Relaxed structures from a DFT study of Zn(iPr)2 adsorbed on α-cristobalite SiO2(101) with 4.9 single silanols per nm²

They can include metastable forms and reference structures, such as a clean host or a free molecule. Learned potentials proposed many of the starting structures, and made any amorphous part.

A slab (C6H30O64Si32Zn), relaxed in r2SCAN+rVV10 with the first 40 atoms held:
133
Lattice="12.8567 0 0 -2.0524 12.6918 0 0 0 32" pbc="T T F"
H 7.08 2.814 5
H 3.353 5.987 5
H -0.375 9.16 5
H 8.755 12.333 5
H 1.73 0.184 5.474
H 10.859 3.357 5.474
H 7.132 6.53 5.474
H 3.405 9.703 5.474
O 5.86 1.102 6.332
O 2.133 4.275 6.332
O 11.262 7.448 6.332
O 7.535 10.621 6.332
Si 6.589 2.542 6.355
Si 2.862 5.715 6.355
Si -0.866 8.888 6.355
Si 8.264 12.061 6.355
Si 2.254 0.294 6.843
O 9.267 0.518 6.773
Si 11.383 3.467 6.843
O 5.539 3.691 6.773
Si 7.656 6.64 6.843
O 1.812 6.864 6.773
Si 3.929 9.813 6.843
O 10.941 10.037 6.773
O 0 2.816 6.898
O 9.129 5.989 6.898
O 5.402 9.162 6.898
O 1.675 12.335 6.898
Si 5.232 0.017 7.345
O 2.383 1.84 7.29
Si 1.505 3.19 7.345
O 11.512 5.013 7.29
Si 10.634 6.363 7.345
O 7.785 8.186 7.29
Si 6.907 9.536 7.345
O 4.058 11.358 7.29
O 7.806 2.577 7.414
O 4.078 5.75 7.414
O 0.351 8.923 7.414
O 9.48 12.096 7.414
Si 5.38 4.89 7.849
Si 1.653 8.067 7.848
Si 9.105 1.718 7.851
O 10.407 2.674 7.864
O 6.677 5.852 7.863
O 2.953 9.024 7.862
Si 10.78 11.236 7.853
O -0.776 12.194 7.863
O 5.248 0.666 8.822
O 1.498 3.829 8.83
O 10.65 7.024 8.814
O 6.912 10.176 8.827
O 8.911 1.136 9.345
O 5.214 4.287 9.34
O 1.484 7.489 9.346
O 10.595 10.65 9.347
O 9.159 5.38 10.207
Si 9.953 6.791 10.244
Si 4.568 0.458 10.266
O 0.048 2.213 10.303
Si 0.835 3.626 10.287
O 5.415 8.595 10.298
Si 6.241 9.986 10.277
O 1.707 11.749 10.257
O 3.576 1.689 10.594
O -0.158 4.854 10.626
O 8.941 8.007 10.57
O 5.255 11.223 10.598
Si 9.395 1.377 10.874
Si 5.684 4.555 10.866
Si 1.94 7.742 10.879
Si 11.063 10.877 10.882
O 10.85 0.74 11.13
O -0.321 10.272 11.145
O 9.532 2.95 11.198
O 7.146 3.951 11.175
O 5.791 6.136 11.153
O 3.393 7.108 11.183
O 2.079 9.315 11.211
O -1.677 12.449 11.224
O 5.724 0.481 11.4
Si 12.393 1.125 11.4
O 2.012 3.653 11.4
Si 8.706 4.324 11.36
O 11.101 6.806 11.379
Si 4.945 7.488 11.387
O 7.406 9.994 11.4
Si 1.222 10.674 11.378
Si 3.344 2.807 11.743
Si 8.724 9.115 11.736
O 8.325 0.644 11.843
O 4.605 3.823 11.831
Si -0.407 5.999 11.752
O 0.848 7.012 11.816
O 10.006 10.097 11.83
Si 5.008 12.335 11.752
O 9.011 4.997 12.81
O 12.574 1.723 12.896
O 5.199 8.043 12.898
O 1.455 11.321 12.854
H 9.916 4.916 13.141
O 8.357 8.381 13.143
H 0.618 1.795 13.233
O 3.043 2.108 13.183
O -0.754 5.353 13.201
H 6.123 8.046 13.189
H 2.357 11.264 13.197
O 4.652 11.629 13.175
H 3.465 1.265 13.375
H 8.795 7.55 13.359
H 2.089 5.402 13.468
H 5.207 10.908 13.483
H 6.638 5.329 13.558
H -0.048 4.961 13.726
H 6.187 2.916 13.96
H 2.586 7.769 14.109
C 6.269 5.026 14.545
Zn 4.351 5.317 14.472
C 2.426 5.617 14.491
H 7.709 3.399 14.71
C 6.622 3.55 14.738
C 2.103 7.08 14.806
H 1.022 7.272 14.762
H 1.828 3.625 15.187
H 6.797 6.965 15.433
C 1.71 4.676 15.464
H 0.632 4.891 15.54
H 8.073 5.744 15.529
C 6.985 5.896 15.578
H 6.27 3.175 15.704
H 2.434 7.351 15.813
H 2.089 4.786 16.484
H 6.678 5.652 16.599

A slab (C6H30O64Si32Zn), relaxed in r2SCAN+rVV10 with the first 40 atoms held:
133
Lattice="12.8567 0 0 -2.0524 12.6918 0 0 0 32" pbc="T T F"
H 7.08 2.814 5
H 3.353 5.987 5
H -0.375 9.16 5
H 8.755 12.333 5
H 1.73 0.184 5.474
H 10.859 3.357 5.474
H 7.132 6.53 5.474
H 3.405 9.703 5.474
O 5.86 1.102 6.332
O 2.133 4.275 6.332
O 11.262 7.448 6.332
O 7.535 10.621 6.332
Si 6.589 2.542 6.355
Si 2.862 5.715 6.355
Si -0.866 8.888 6.355
Si 8.264 12.061 6.355
Si 2.254 0.294 6.843
O 9.267 0.518 6.773
Si 11.383 3.467 6.843
O 5.539 3.691 6.773
Si 7.656 6.64 6.843
O 1.812 6.864 6.773
Si 3.929 9.813 6.843
O 10.941 10.037 6.773
O 0 2.816 6.898
O 9.129 5.989 6.898
O 5.402 9.162 6.898
O 1.675 12.335 6.898
Si 5.232 0.017 7.345
O 2.383 1.84 7.29
Si 1.505 3.19 7.345
O 11.512 5.013 7.29
Si 10.634 6.363 7.345
O 7.785 8.186 7.29
Si 6.907 9.536 7.345
O 4.058 11.358 7.29
O 7.806 2.577 7.414
O 4.078 5.75 7.414
O 0.351 8.923 7.414
O 9.48 12.096 7.414
Si 5.372 4.891 7.849
Si 9.105 1.72 7.855
O 10.409 2.673 7.866
O 6.681 5.84 7.866
Si 1.653 8.066 7.851
O 2.953 9.024 7.861
Si 10.78 11.236 7.85
O -0.776 12.195 7.864
O 5.27 0.667 8.819
O 1.493 3.818 8.833
O 10.678 6.988 8.83
O 6.931 10.174 8.827
O 5.126 4.312 9.336
O 10.59 10.643 9.339
O 8.914 1.165 9.364
O 1.487 7.497 9.351
O 9.215 5.322 10.233
O 1.751 11.69 10.206
Si 4.593 0.41 10.254
O 0.08 2.18 10.327
Si 0.861 3.602 10.301
Si 10.013 6.734 10.273
O 5.517 8.485 10.252
Si 6.285 9.911 10.277
O 3.574 1.612 10.593
O 8.979 7.934 10.585
O 5.266 11.114 10.63
O -0.145 4.81 10.661
Si 9.378 1.358 10.903
Si 5.645 4.489 10.857
Si 1.972 7.723 10.881
Si 11.079 10.839 10.87
O 7.116 3.839 10.992
O 3.436 7.095 11.135
O -0.295 10.252 11.1
O 10.848 0.745 11.152
O 2.106 9.293 11.244
O -1.686 12.408 11.241
O 9.479 2.917 11.33
Si 8.627 4.291 11.329
O 5.797 6.046 11.254
Si 1.245 10.651 11.349
O 5.75 0.411 11.386
Si 12.402 1.092 11.402
O 2.054 3.618 11.39
O 11.15 6.744 11.418
Si 4.989 7.44 11.383
O 7.454 9.931 11.396
Si 8.768 9.05 11.742
Si 3.348 2.724 11.753
O 4.635 3.701 11.846
Si -0.34 5.954 11.805
O 0.902 6.982 11.826
O 10.051 10.029 11.815
Si 5.016 12.246 11.76
O 8.336 0.56 11.853
O 8.759 5.088 12.746
O 1.446 11.359 12.806
O 12.567 1.672 12.918
O 5.226 8.103 12.851
H 0.61 1.855 13.224
O 2.991 1.983 13.157
H 6.136 8.083 13.178
O 8.433 8.306 13.152
H 2.333 11.283 13.185
O 4.659 11.556 13.19
H 3.294 1.074 13.267
O -0.421 5.336 13.293
H 8.799 7.42 13.262
H 5.107 10.735 13.42
H 8.534 11.482 13.412
H 11.735 4.716 13.512
H 8.596 4.593 13.558
H 10.389 3.313 13.826
H 10.91 11.708 14.159
Zn 10.596 0.977 14.548
H 8.046 2.774 14.509
C 8.737 11.738 14.46
H 10.238 10.175 14.712
C 10.221 2.873 14.82
C 10.15 11.265 14.808
H 6.677 11.341 15.102
C 8.776 3.145 15.238
H 7.758 9.939 15.215
C 7.699 11.029 15.335
H 8.582 4.218 15.417
H 12.242 3.367 15.514
C 11.2 3.503 15.814
H 10.412 11.518 15.839
H 11.034 4.583 15.926
H 8.534 2.657 16.186
H 7.86 11.24 16.396
H 11.089 3.065 16.81

A slab (C6H30O64Si32Zn), relaxed in r2SCAN+rVV10 with the first 40 atoms held:
133
Lattice="12.8567 0 0 -2.0524 12.6918 0 0 0 32" pbc="T T F"
H 7.08 2.814 5
H 3.353 5.987 5
H -0.375 9.16 5
H 8.755 12.333 5
H 1.73 0.184 5.474
H 10.859 3.357 5.474
H 7.132 6.53 5.474
H 3.405 9.703 5.474
O 5.86 1.102 6.332
O 2.133 4.275 6.332
O 11.262 7.448 6.332
O 7.535 10.621 6.332
Si 6.589 2.542 6.355
Si 2.862 5.715 6.355
Si -0.866 8.888 6.355
Si 8.264 12.061 6.355
Si 2.254 0.294 6.843
O 9.267 0.518 6.773
Si 11.383 3.467 6.843
O 5.539 3.691 6.773
Si 7.656 6.64 6.843
O 1.812 6.864 6.773
Si 3.929 9.813 6.843
O 10.941 10.037 6.773
O 0 2.816 6.898
O 9.129 5.989 6.898
O 5.402 9.162 6.898
O 1.675 12.335 6.898
Si 5.232 0.017 7.345
O 2.383 1.84 7.29
Si 1.505 3.19 7.345
O 11.512 5.013 7.29
Si 10.634 6.363 7.345
O 7.785 8.186 7.29
Si 6.907 9.536 7.345
O 4.058 11.358 7.29
O 7.806 2.577 7.414
O 4.078 5.75 7.414
O 0.351 8.923 7.414
O 9.48 12.096 7.414
Si 9.108 1.717 7.849
Si 5.38 4.894 7.849
O 10.404 2.679 7.863
O 6.679 5.851 7.862
Si 1.651 8.063 7.853
O 2.951 9.021 7.863
Si 10.78 11.237 7.851
O -0.775 12.194 7.863
O 5.224 0.655 8.83
O 1.519 3.851 8.814
O 10.636 7 8.829
O 6.922 10.184 8.823
O 8.942 1.111 9.338
O 5.213 4.313 9.346
O 1.467 7.474 9.346
O 10.588 10.654 9.345
O 0.017 2.22 10.21
Si 0.818 3.627 10.243
Si 4.554 0.461 10.285
O 9.126 5.435 10.308
Si 9.961 6.82 10.279
O 5.419 8.587 10.259
Si 6.236 9.983 10.263
O 1.706 11.745 10.305
O 3.569 1.697 10.617
O -0.189 4.85 10.563
O 8.983 8.065 10.593
O 5.249 11.222 10.582
Si 9.407 1.388 10.864
Si 5.663 4.574 10.88
Si 1.93 7.712 10.882
Si 11.064 10.904 10.873
O 9.514 2.971 11.139
O -0.34 10.266 11.142
O 10.867 0.784 11.181
O 7.112 3.939 11.197
O 5.801 6.15 11.199
O 3.399 7.106 11.157
O 2.046 9.286 11.21
O -1.654 12.48 11.186
O 5.729 0.482 11.401
Si 12.427 1.159 11.361
O 1.964 3.64 11.38
Si 8.666 4.319 11.393
O 11.125 6.825 11.405
Si 4.944 7.506 11.379
O 7.387 10.003 11.402
Si 1.204 10.651 11.401
Si 3.315 2.834 11.75
Si -0.409 5.951 11.734
Si 8.73 9.172 11.75
Si 5.013 12.333 11.737
O 8.322 0.662 11.827
O 4.566 3.852 11.819
O 0.867 6.939 11.831
O 9.989 10.179 11.843
O -0.122 1.826 12.812
O 8.927 4.858 12.908
O 5.187 8.145 12.856
O 1.394 11.241 12.898
H 0.785 1.747 13.14
O -0.77 5.209 13.14
O 2.968 2.179 13.194
H 9.852 4.861 13.195
H 6.091 8.089 13.194
O 8.378 8.461 13.172
H 2.296 11.316 13.231
O 4.717 11.625 13.173
H -0.324 4.381 13.352
H 5.154 10.79 13.367
H 5.795 2.195 13.461
H 8.947 7.755 13.489
H 10.351 2.126 13.566
H 3.675 1.79 13.719
H 7.844 12.386 13.874
H 6.298 4.54 14.167
C 9.975 1.782 14.536
Zn 8.057 2.071 14.463
C 6.133 2.379 14.489
H 11.42 0.153 14.637
C 10.333 0.3 14.673
C 5.816 3.833 14.847
H 4.736 4.031 14.814
H 5.529 0.37 15.129
C 5.415 1.412 15.436
H 4.337 1.627 15.522
H 10.491 3.683 15.507
H 11.771 2.464 15.56
C 10.683 2.611 15.609
H 7.932 12.581 15.626
H 6.153 4.075 15.86
H 5.797 1.491 16.458
H 10.371 2.322 16.616

A slab (C6H30O64Si32Zn), relaxed in r2SCAN+rVV10 with the first 40 atoms held:
133
Lattice="12.8567 0 0 -2.0524 12.6918 0 0 0 32" pbc="T T F"
H 7.08 2.814 5
H 3.353 5.987 5
H -0.375 9.16 5
H 8.755 12.333 5
H 1.73 0.184 5.474
H 10.859 3.357 5.474
H 7.132 6.53 5.474
H 3.405 9.703 5.474
O 5.86 1.102 6.332
O 2.133 4.275 6.332
O 11.262 7.448 6.332
O 7.535 10.621 6.332
Si 6.589 2.542 6.355
Si 2.862 5.715 6.355
Si -0.866 8.888 6.355
Si 8.264 12.061 6.355
Si 2.254 0.294 6.843
O 9.267 0.518 6.773
Si 11.383 3.467 6.843
O 5.539 3.691 6.773
Si 7.656 6.64 6.843
O 1.812 6.864 6.773
Si 3.929 9.813 6.843
O 10.941 10.037 6.773
O 0 2.816 6.898
O 9.129 5.989 6.898
O 5.402 9.162 6.898
O 1.675 12.335 6.898
Si 5.232 0.017 7.345
O 2.383 1.84 7.29
Si 1.505 3.19 7.345
O 11.512 5.013 7.29
Si 10.634 6.363 7.345
O 7.785 8.186 7.29
Si 6.907 9.536 7.345
O 4.058 11.358 7.29
O 7.806 2.577 7.414
O 4.078 5.75 7.414
O 0.351 8.923 7.414
O 9.48 12.096 7.414
Si 5.38 4.891 7.848
Si 9.105 1.718 7.851
O 10.407 2.674 7.864
O 6.677 5.852 7.863
Si 1.653 8.066 7.85
O 2.953 9.024 7.862
Si 10.78 11.236 7.853
O -0.776 12.194 7.863
O 5.251 0.664 8.822
O 1.497 3.827 8.831
O 10.65 7.021 8.815
O 6.91 10.172 8.829
O 8.91 1.136 9.345
O 5.21 4.289 9.338
O 1.485 7.489 9.349
O 10.595 10.648 9.346
O 9.158 5.38 10.212
Si 9.953 6.79 10.246
O 1.706 11.74 10.25
Si 4.566 0.45 10.261
O 0.033 2.213 10.296
Si 0.828 3.622 10.284
O 5.414 8.588 10.302
Si 6.239 9.981 10.28
O 3.569 1.679 10.582
O -0.158 4.855 10.624
O 8.943 8.009 10.568
O 5.253 11.218 10.601
Si 9.389 1.376 10.875
Si 5.68 4.551 10.865
Si 1.939 7.737 10.884
Si 11.062 10.879 10.882
O 10.843 0.737 11.135
O -0.324 10.274 11.149
O 9.528 2.95 11.2
O 7.141 3.944 11.167
O 5.789 6.13 11.165
O 3.392 7.105 11.19
O 2.074 9.311 11.216
O -1.679 12.451 11.22
O 5.716 0.475 11.4
Si 12.386 1.125 11.398
O 2.002 3.635 11.4
Si 8.699 4.322 11.361
O 11.102 6.807 11.381
Si 4.945 7.484 11.396
O 7.404 9.989 11.404
Si 1.221 10.672 11.377
Si 3.338 2.793 11.735
Si 8.725 9.114 11.736
O 8.317 0.644 11.843
O 4.594 3.815 11.82
Si -0.409 5.995 11.754
O 0.849 7.004 11.823
O 10.003 10.102 11.83
Si 5.003 12.332 11.753
O 8.992 4.995 12.813
O 1.458 11.328 12.848
O 12.57 1.726 12.892
O 5.201 8.043 12.904
H 9.896 4.915 13.149
O 8.368 8.375 13.144
H 0.613 1.795 13.231
O 3.054 2.089 13.175
O -0.763 5.344 13.199
H 6.124 8.045 13.196
H 2.36 11.268 13.192
O 4.647 11.627 13.177
H 8.806 7.541 13.346
H 3.467 1.237 13.351
H 2.054 5.246 13.476
H 5.2 10.906 13.487
H 6.607 5.154 13.614
H 6.161 2.701 13.733
H -0.064 4.93 13.715
H 2.637 7.566 14.199
H 7.679 3.109 14.535
Zn 4.311 5.037 14.483
C 2.397 5.41 14.506
C 6.59 3.247 14.577
C 6.226 4.734 14.553
H 1.058 7.108 14.842
C 2.13 6.872 14.873
H 1.726 3.419 15.138
C 1.643 4.464 15.446
H 6.242 2.763 15.495
H 0.572 4.712 15.527
H 8.014 5.337 15.639
C 6.926 5.48 15.69
H 6.735 6.557 15.663
H 2.475 7.096 15.888
H 2.022 4.529 16.47
H 6.604 5.12 16.671

The free adsorbate (C6H14Zn), relaxed in r2SCAN+rVV10:
21
C6H14Zn
Zn 0.007 0.034 -0.493
C -2.639 -0.626 0.461
C -1.914 0.335 -0.484
C -2.26 1.788 -0.147
H -3.724 -0.464 0.433
H -2.325 -0.484 1.499
H -2.461 -1.674 0.208
H -2.262 0.133 -1.506
H -1.925 2.059 0.858
H -3.345 1.951 -0.173
H -1.808 2.498 -0.843
C 2.271 -1.753 -0.343
C 1.927 -0.267 -0.475
C 2.62 0.548 0.621
H 3.357 -1.91 -0.364
H 1.84 -2.354 -1.147
H 1.911 -2.167 0.603
H 2.302 0.083 -1.445
H 2.277 0.256 1.618
H 2.445 1.621 0.518
H 3.706 0.392 0.602
